Relaxed structures from a DFT study of interstitial H near the interface of SiO2 on Si0.75Ge0.25(001) strained to Si

They can include metastable forms and reference structures, such as a clean host or a free molecule. Learned potentials proposed many of the starting structures, and made any amorphous part.

A periodic cell (Ge20H7O69Si113, net moment 1 μB), relaxed in HSE06:
209
Lattice="10.8886 0 0 0 10.8886 0 0.5327 0.1803 30.2467" pbc="T T T"
O 2.819 8.152 0.17
O 8.309 2.689 0.269
Si 1.172 1.103 0.645
Si 4.38 4.115 0.64
Si 1.662 7.072 0.636
Si 3.936 9.268 0.655
Si 7.243 1.548 0.793
Si 9.432 3.75 0.848
Si 7.441 7.307 0.884
Si 9.113 8.962 1.103
Si 2.815 5.395 1.882
Si 8.316 5.447 2.039
Si 5.557 8.168 1.993
Si 2.763 10.848 1.959
Si 0.061 2.547 2.127
Si 5.644 2.735 2.051
Si 0.132 8.108 2.091
Si 8.266 10.839 2.154
Si 4.161 1.358 3.302
Si 1.494 4.012 3.31
Si 4.188 6.748 3.304
Si 6.968 4.089 3.427
Si 9.69 6.729 3.439
Si 1.477 9.502 3.411
Si 6.832 9.521 3.439
Si 9.621 1.266 3.529
Si 2.862 2.72 4.712
Si 2.868 8.126 4.709
Si 8.288 8.154 4.72
Si 8.297 2.715 4.798
Ge 0.133 5.321 4.788
Ge 5.524 5.411 4.768
Ge 5.456 10.877 4.789
Ge 0.109 10.793 4.861
Ge 1.515 6.776 6.147
Ge 1.509 1.367 6.166
Ge 6.903 1.363 6.174
Si 4.173 4.04 6.165
Si 9.643 4.005 6.211
Ge 6.938 6.812 6.161
Si 9.592 9.443 6.202
Si 4.139 9.468 6.175
Si 8.295 5.4 7.533
Si 10.99 8.118 7.534
Si 5.537 8.165 7.544
Si 2.83 10.845 7.55
Si 8.273 10.851 7.55
Si 5.538 2.726 7.551
Si 11.002 2.685 7.58
Si 2.859 5.407 7.555
Si 9.619 1.334 8.923
Si 4.175 1.357 8.875
Si 1.501 4.038 8.904
Si 6.937 4.055 8.901
Si 4.192 6.802 8.914
Si 9.638 6.766 8.887
Si 1.461 9.482 8.89
Si 6.907 9.506 8.905
Si 8.288 8.139 10.224
Si 2.875 2.716 10.272
Si 8.29 2.724 10.291
Ge 5.565 5.416 10.29
Ge 10.996 5.385 10.274
Si 2.84 8.178 10.274
Ge 10.981 10.83 10.297
Ge 5.517 10.891 10.272
Si 9.584 9.45 11.648
Ge 1.522 1.349 11.675
Ge 6.881 1.402 11.705
Si 4.208 4.05 11.69
Si 9.643 4.046 11.7
Ge 1.504 6.776 11.676
Ge 6.966 6.813 11.696
Si 4.151 9.55 11.678
Si 11.032 2.707 13.036
Si 10.929 8.094 13.007
Si 5.546 8.226 12.988
Si 8.218 10.809 12.98
Si 2.908 5.418 13.062
Si 8.328 5.417 13.09
Si 2.851 10.889 13.13
Si 5.527 2.774 13.157
Si 9.603 1.28 14.234
Si 1.413 9.424 14.312
Si 1.546 4.048 14.393
Si 4.261 6.878 14.36
Si 6.867 9.522 14.416
Si 4.173 1.414 14.549
Si 6.966 4.13 14.494
Si 9.635 6.793 14.487
Si 10.891 10.753 15.574
Si 8.371 2.646 15.673
Si 2.805 8.152 15.688
Ge 11.088 5.411 15.795
Ge 5.769 5.747 15.833
Si 8.261 8.218 15.784
Si 3.017 2.972 15.927
Ge 5.575 10.92 15.89
O 1.059 0.881 16.303
Si 10.068 3.619 16.949
Si 7.299 1.171 17.133
Si 4.203 4.602 17.064
Si 1.814 6.571 17.105
Si 3.95 9.617 17.075
Si 9.406 9.759 17.068
Si 0.803 2.018 17.426
O 2.31 2.627 17.422
Ge 6.931 7.199 17.488
O 3.021 5.599 17.632
O 8.362 10.908 17.625
H 3.015 10.54 17.771
O 5.024 3.983 18.326
H 9.625 3.993 18.304
O 6.82 2.04 18.427
O 1.104 7.224 18.414
O 9.994 8.972 18.38
Si 5.338 8.6 18.6
O 11.198 1.26 18.764
Si 6.331 3.433 19.086
O 7.549 4.509 19.134
Si 10.638 7.694 19.144
O 9.599 6.44 19.176
Si 8.017 6.059 19.362
O 5.919 9.902 19.438
O 4.766 7.576 19.753
Si 10.941 1.286 20.351
O 5.862 3.151 20.589
O 11.054 8.185 20.627
O 9.357 1.231 20.732
O 0.701 2.65 20.89
O 7.759 6.383 20.944
Si 5.65 10.456 20.939
O 4.672 0.844 21.026
O 0.724 10.822 20.95
O 3.282 3.028 21.244
Si 4.576 7.724 21.357
Si 4.739 2.401 21.462
O 7.065 10.914 21.541
Si 10.96 9.482 21.584
O 1.6 5.014 21.658
O 3.057 7.311 21.706
Si 8.613 0.287 21.83
Si 1.804 3.394 21.793
O 4.936 9.253 21.764
O 9.384 9.757 21.852
O 5.548 6.747 22.185
Si 7.045 6.191 22.388
Si 2.36 6.126 22.553
O 7.019 4.636 22.852
O 5.252 2.599 22.986
O 0.827 9.205 22.974
O 8.737 0.985 23.272
O 1.547 2.851 23.288
O 3.519 5.303 23.323
O 7.735 7.058 23.57
O 1.404 6.761 23.681
Si 6.243 3.58 23.81
H 1.942 3.289 24.043
Si 0.704 8.131 24.169
O 10.059 7.797 24.445
O 7.262 2.655 24.648
Si 8.117 1.29 24.718
O 5.382 4.428 24.885
Si 3.981 5.214 24.855
Si 8.611 7.326 24.902
O 7.183 10.928 25.192
O 4.146 6.682 25.484
O 1.354 8.724 25.505
O 2.801 4.372 25.566
O 9.364 1.518 25.721
O 8.707 5.95 25.752
O 8.019 8.508 25.849
H 3.047 10.57 25.831
O 5.501 8.895 25.997
O 0.78 2.888 26.213
Si 6.923 9.652 26.157
Si 2.274 9.55 26.548
Si 4.59 7.712 26.646
Si 10.213 2.408 26.76
Si 2.051 3.685 26.809
O 9.361 3.734 27.117
Si 8.964 5.3 27.207
O 3.284 8.46 27.234
O 3.104 2.685 27.516
O 5.325 4.138 27.675
O 1.382 10.295 27.668
O 6.982 10.251 27.682
O 1.606 4.825 27.847
O 5.378 6.834 27.764
O 10.18 6.106 27.933
O 10.534 1.467 28.033
O 5.303 1.444 28.051
O 7.6 5.424 28.057
Si 4.525 2.848 28.264
Si 6.019 5.455 28.34
H 8.96 10.134 28.387
O 9.863 9.84 28.54
Si 11.072 10.915 28.556
Si 6.132 0.245 28.764
Si 0.549 5.572 28.81
O 1.36 6.745 29.56
O 5.132 10.153 29.568
O 7.223 0.932 29.723
H 7.755 7.298 29.68
H 2.311 2.117 29.849
O 4.299 3.181 29.835
O 10.849 4.499 29.851
O 5.758 5.359 29.942
O 0.713 0.23 30.079

A periodic cell (Ge20H7O69Si113, charge -1), relaxed in HSE06:
209
Lattice="10.8886 0 0 0 10.8886 0 0.5327 0.1803 30.2467" pbc="T T T"
O 2.806 8.193 0.218
O 8.54 2.661 0.26
Si 7.079 1.86 0.389
Si 1.632 7.12 0.634
Si 1.291 1.273 0.743
Si 4.393 4.167 0.681
Si 3.94 9.306 0.658
Si 7.48 7.4 0.807
Si 9.105 9.193 0.81
Si 9.536 3.782 0.881
Si 2.8 5.452 1.883
Si 2.843 0.039 1.994
Si 8.152 0.138 1.975
Si 8.348 5.522 1.981
Si 0.065 8.239 1.982
Si 5.599 8.219 1.972
Si 5.685 2.791 2.059
Si 0.088 2.6 2.242
Si 4.234 1.419 3.335
Si 4.212 6.797 3.278
Si 1.534 4.074 3.355
Si 7.011 4.153 3.398
Si 9.708 6.816 3.39
Si 1.477 9.554 3.356
Si 6.904 9.608 3.367
Si 9.571 1.252 3.483
Si 2.904 2.764 4.732
Ge 5.551 5.456 4.744
Si 2.881 8.185 4.669
Si 8.3 8.213 4.694
Si 8.33 2.757 4.769
Ge 0.15 5.416 4.769
Ge 0.112 10.835 4.824
Ge 5.529 10.908 4.779
Ge 1.518 1.4 6.144
Ge 1.546 6.84 6.136
Ge 6.954 6.861 6.139
Si 4.167 9.516 6.143
Ge 6.94 1.419 6.168
Si 4.213 4.088 6.166
Si 9.664 4.063 6.179
Si 9.618 9.483 6.185
Si 8.309 5.44 7.513
Si 2.881 5.452 7.542
Si 5.55 8.204 7.527
Si 11.009 8.161 7.528
Si 2.848 10.882 7.527
Si 8.3 10.892 7.538
Si 11.019 2.732 7.555
Si 5.564 2.763 7.551
Si 4.192 1.388 8.864
Si 9.643 1.375 8.91
Si 1.523 4.072 8.887
Si 6.962 4.09 8.895
Si 4.213 6.838 8.906
Si 9.657 6.797 8.874
Si 1.486 9.518 8.88
Si 6.926 9.542 8.888
Si 8.302 8.166 10.211
Si 2.89 2.743 10.262
Si 8.308 2.75 10.286
Ge 5.58 5.441 10.282
Ge 11.01 5.408 10.262
Si 2.855 8.205 10.268
Ge 5.531 10.915 10.262
Ge 11 10.862 10.286
Si 9.602 9.473 11.637
Ge 1.541 1.371 11.669
Ge 6.897 1.419 11.699
Si 4.225 4.069 11.685
Si 9.663 4.066 11.694
Ge 1.519 6.795 11.669
Ge 6.983 6.835 11.688
Si 4.169 9.571 11.673
Si 11.043 2.718 13.033
Si 10.94 8.108 13.002
Si 5.557 8.237 12.984
Si 8.232 10.82 12.979
Si 2.919 5.431 13.058
Si 8.339 5.43 13.084
Si 2.863 10.903 13.126
Si 5.537 2.783 13.154
Si 9.618 1.287 14.237
Si 1.426 9.434 14.31
Si 1.558 4.053 14.39
Si 4.271 6.887 14.36
Si 6.88 9.523 14.414
Si 6.98 4.134 14.488
Si 9.646 6.8 14.484
Si 4.184 1.417 14.552
Si 10.897 10.749 15.577
Si 8.377 2.646 15.677
Si 2.811 8.156 15.692
Ge 11.094 5.408 15.791
Ge 5.773 5.74 15.828
Si 8.259 8.207 15.791
Si 3.017 2.969 15.93
Ge 5.58 10.91 15.892
O 1.061 0.864 16.33
Si 10.075 3.615 16.953
Si 7.303 1.159 17.129
Si 4.205 4.597 17.06
Si 1.815 6.567 17.102
Si 3.968 9.601 17.093
Si 9.408 9.745 17.068
Si 0.805 2.008 17.444
O 2.31 2.624 17.428
Ge 6.937 7.168 17.5
O 3.028 5.6 17.63
O 8.371 10.902 17.625
H 3.039 10.525 17.797
O 5.022 3.975 18.323
H 9.635 3.997 18.305
O 6.806 2.014 18.427
O 1.097 7.205 18.414
O 9.99 8.952 18.382
Si 5.345 8.557 18.62
O 11.203 1.253 18.786
Si 6.314 3.402 19.091
O 7.543 4.467 19.145
Si 10.631 7.672 19.147
O 9.591 6.418 19.188
Si 8.014 6.015 19.382
O 5.939 9.848 19.463
O 4.771 7.531 19.773
Si 10.92 1.256 20.371
O 5.824 3.104 20.584
O 11.05 8.155 20.629
O 9.332 1.191 20.733
O 0.663 2.617 20.931
O 4.648 0.783 21.009
O 7.763 6.3 20.972
Si 5.645 10.408 20.958
O 0.698 10.788 20.971
O 3.249 2.96 21.252
Si 4.588 7.666 21.382
Si 4.71 2.338 21.459
Si 10.932 9.443 21.598
O 7.042 10.901 21.571
O 1.599 4.968 21.668
O 3.07 7.25 21.736
Si 8.598 0.252 21.845
Si 1.784 3.349 21.824
O 4.943 9.199 21.785
O 9.35 9.71 21.835
O 5.56 6.686 22.207
Si 7.045 6.093 22.416
Si 2.353 6.072 22.58
O 6.985 4.534 22.865
O 5.219 2.514 22.983
O 0.774 9.157 22.996
O 8.758 0.939 23.285
O 1.531 2.814 23.319
O 3.487 5.234 23.365
O 7.763 6.919 23.603
O 1.372 6.715 23.677
Si 6.209 3.479 23.83
H 1.965 3.218 24.076
Si 0.68 8.079 24.194
O 10.045 7.738 24.51
Si 8.106 1.188 24.736
O 7.215 2.535 24.659
O 5.342 4.325 24.898
Si 3.922 5.08 24.906
Si 8.612 7.197 24.956
O 7.2 10.781 25.134
O 2.75 4.16 25.546
O 1.38 8.671 25.498
O 4.034 6.529 25.581
O 9.332 1.444 25.751
O 8.765 5.811 25.785
O 7.955 8.354 25.88
O 5.434 8.773 25.874
Si 6.86 9.526 26.117
H 2.847 10.624 26.129
O 0.774 2.678 26.433
Si 4.549 7.637 26.644
Si 2.159 9.453 26.684
Si 10.164 2.223 26.896
Si 2.055 3.555 26.882
O 9.365 3.599 27.233
Si 8.985 5.179 27.266
O 3.262 8.397 27.267
O 3.15 2.629 27.609
O 6.836 10.138 27.607
O 5.303 4.156 27.686
O 5.42 6.83 27.747
O 1.647 4.801 27.811
O 1.102 9.95 27.8
O 10.2 6.003 27.975
O 10.347 1.155 28.097
O 5.37 1.446 28.084
O 7.612 5.381 28.078
Si 4.591 2.838 28.33
Si 6.03 5.45 28.364
Si 6.131 11.053 28.744
Si 0.627 5.549 28.816
Si 11.028 10.755 28.83
O 9.942 9.73 29.45
O 1.421 6.773 29.503
O 5.038 10.138 29.514
H 6.964 2.948 29.593
H 7.731 7.337 29.62
O 7.27 0.652 29.757
O 4.339 3.21 29.884
O 11.039 4.503 29.93
H 2.359 2.395 30.01
O 5.736 5.424 29.959
O 0.973 0.358 30.114

A periodic cell (Ge20H7O69Si113, net moment 1 μB), relaxed in HSE06:
209
Lattice="10.8886 0 0 0 10.8886 0 0.5327 0.1803 30.2467" pbc="T T T"
Si 6.964 2.152 0.145
O 2.835 8.183 0.193
O 8.517 2.628 0.287
Si 1.655 7.114 0.615
Si 1.296 1.245 0.718
Si 4.382 4.173 0.668
Si 3.963 9.293 0.664
Si 7.467 7.363 0.785
Si 9.118 9.12 0.753
Si 9.537 3.776 0.877
Si 2.8 5.441 1.892
Si 2.84 0.013 1.98
Si 5.707 2.781 2.037
Si 8.353 5.509 1.978
Si 0.081 8.22 1.975
Si 5.6 8.176 1.976
Si 0.105 2.587 2.211
Si 8.267 10.795 2.159
Si 4.249 1.382 3.303
Si 4.21 6.773 3.289
Si 1.536 4.055 3.354
Si 7.021 4.143 3.393
Si 9.718 6.798 3.387
Si 1.477 9.542 3.354
Si 9.6 1.277 3.5
Si 6.867 9.498 3.455
Si 2.922 2.739 4.714
Ge 5.548 5.429 4.748
Si 8.315 8.147 4.744
Si 2.878 8.169 4.673
Si 8.322 2.749 4.781
Ge 0.156 5.397 4.772
Ge 0.118 10.814 4.834
Ge 5.521 10.893 4.795
Ge 1.535 1.381 6.142
Ge 1.549 6.822 6.141
Ge 6.944 1.397 6.176
Si 9.673 4.045 6.185
Si 4.215 4.061 6.168
Ge 6.955 6.807 6.169
Si 4.162 9.493 6.153
Si 9.621 9.463 6.198
Si 2.885 5.431 7.544
Si 8.317 5.402 7.538
Si 11.016 8.142 7.538
Si 5.552 8.18 7.532
Si 2.851 10.86 7.538
Si 8.304 10.873 7.548
Si 0.143 2.712 7.554
Si 5.566 2.741 7.558
Si 4.194 1.369 8.871
Si 9.651 1.358 8.913
Si 1.526 4.056 8.892
Si 6.964 4.061 8.911
Si 4.214 6.818 8.912
Si 9.661 6.779 8.882
Si 1.488 9.5 8.892
Si 6.926 9.522 8.893
Si 8.304 8.15 10.216
Si 2.893 2.727 10.267
Si 8.313 2.726 10.296
Ge 5.583 5.425 10.289
Ge 11.015 5.392 10.269
Si 2.859 8.186 10.276
Ge 11.003 10.847 10.294
Ge 5.534 10.897 10.268
Si 9.603 9.459 11.642
Ge 1.543 1.359 11.675
Ge 6.9 1.4 11.707
Si 4.226 4.055 11.69
Si 9.665 4.051 11.7
Ge 1.521 6.78 11.677
Ge 6.985 6.821 11.694
Si 4.171 9.555 11.68
Si 11.047 2.707 13.039
Si 10.942 8.096 13.007
Si 5.559 8.224 12.991
Si 8.233 10.804 12.985
Si 2.922 5.418 13.065
Si 8.342 5.418 13.089
Si 2.866 10.891 13.131
Si 5.54 2.771 13.158
Si 9.618 1.276 14.238
Si 1.427 9.424 14.314
Si 1.561 4.043 14.396
Si 4.273 6.875 14.366
Si 6.881 9.512 14.421
Si 6.981 4.125 14.492
Si 9.647 6.791 14.489
Si 4.186 1.408 14.555
Si 10.898 10.742 15.58
Si 8.379 2.637 15.677
Si 2.813 8.147 15.694
Ge 11.096 5.401 15.794
Ge 5.776 5.733 15.836
Si 8.262 8.2 15.796
Si 3.021 2.961 15.936
Ge 5.583 10.904 15.895
O 1.062 0.864 16.322
Si 10.075 3.611 16.953
Si 7.305 1.155 17.133
Si 4.208 4.59 17.068
Si 1.817 6.561 17.108
Si 3.965 9.599 17.09
Si 9.411 9.741 17.073
Si 0.804 2.004 17.442
O 2.311 2.616 17.43
Ge 6.937 7.169 17.505
O 3.029 5.593 17.632
O 8.371 10.896 17.626
H 3.033 10.525 17.786
O 5.025 3.972 18.331
H 9.628 3.994 18.303
O 6.812 2.015 18.427
O 1.099 7.201 18.418
O 9.993 8.949 18.385
Si 5.341 8.563 18.621
O 11.197 1.248 18.781
Si 6.321 3.402 19.097
O 7.547 4.471 19.152
O 9.592 6.417 19.192
Si 10.633 7.67 19.151
Si 8.015 6.019 19.385
O 5.93 9.858 19.461
O 4.765 7.538 19.772
Si 10.919 1.261 20.366
O 5.836 3.103 20.591
O 11.049 8.157 20.633
O 9.332 1.201 20.734
O 0.667 2.622 20.92
O 4.642 0.793 21.019
O 7.758 6.319 20.972
Si 5.639 10.417 20.957
O 0.697 10.794 20.967
O 3.255 2.979 21.246
Si 4.579 7.678 21.379
Si 4.711 2.349 21.461
Si 10.929 9.451 21.592
O 7.038 10.908 21.569
O 1.595 4.977 21.662
O 3.059 7.268 21.734
Si 8.594 0.26 21.839
Si 1.786 3.358 21.811
O 4.939 9.208 21.786
O 9.348 9.719 21.833
O 5.548 6.695 22.206
Si 7.036 6.113 22.412
Si 2.341 6.087 22.571
O 6.988 4.555 22.866
O 5.213 2.536 22.989
O 0.768 9.171 22.995
O 8.748 0.946 23.284
O 1.536 2.825 23.31
O 3.48 5.261 23.367
O 7.743 6.947 23.606
O 1.354 6.721 23.671
Si 6.206 3.502 23.826
H 1.986 3.233 24.054
Si 0.669 8.088 24.183
O 10.033 7.759 24.513
Si 8.1 1.212 24.729
O 7.212 2.56 24.662
O 5.346 4.355 24.899
Si 3.93 5.118 24.899
Si 8.598 7.223 24.95
O 7.196 10.812 25.161
O 1.37 8.67 25.495
O 2.761 4.199 25.554
O 4.055 6.569 25.576
O 9.327 1.466 25.748
O 8.752 5.832 25.779
O 7.949 8.373 25.896
O 5.435 8.836 25.943
Si 6.878 9.562 26.148
H 2.826 10.64 26.118
O 0.763 2.707 26.418
Si 4.54 7.675 26.654
Si 2.141 9.466 26.669
Si 10.159 2.249 26.882
Si 2.048 3.577 26.863
O 9.352 3.618 27.244
Si 8.97 5.2 27.253
O 3.243 8.419 27.274
O 3.13 2.633 27.598
O 6.906 10.19 27.646
O 5.271 4.183 27.681
O 1.639 4.808 27.813
O 5.398 6.862 27.769
O 1.08 9.964 27.788
O 10.182 6.02 27.978
O 10.342 1.188 28.098
O 5.378 1.471 28.094
O 7.592 5.395 28.067
Si 4.566 2.855 28.307
Si 6.008 5.476 28.351
Si 6.171 0.212 28.76
Si 0.611 5.551 28.805
Si 11.009 10.771 28.809
H 6.98 3.207 29.321
O 9.906 9.749 29.422
O 1.412 6.763 29.509
H 7.708 7.305 29.602
O 5.13 10.166 29.569
O 7.288 0.826 29.77
O 4.35 3.202 29.876
O 11.01 4.491 29.907
H 2.37 2.352 29.975
O 5.727 5.428 29.955
O 0.942 0.34 30.118
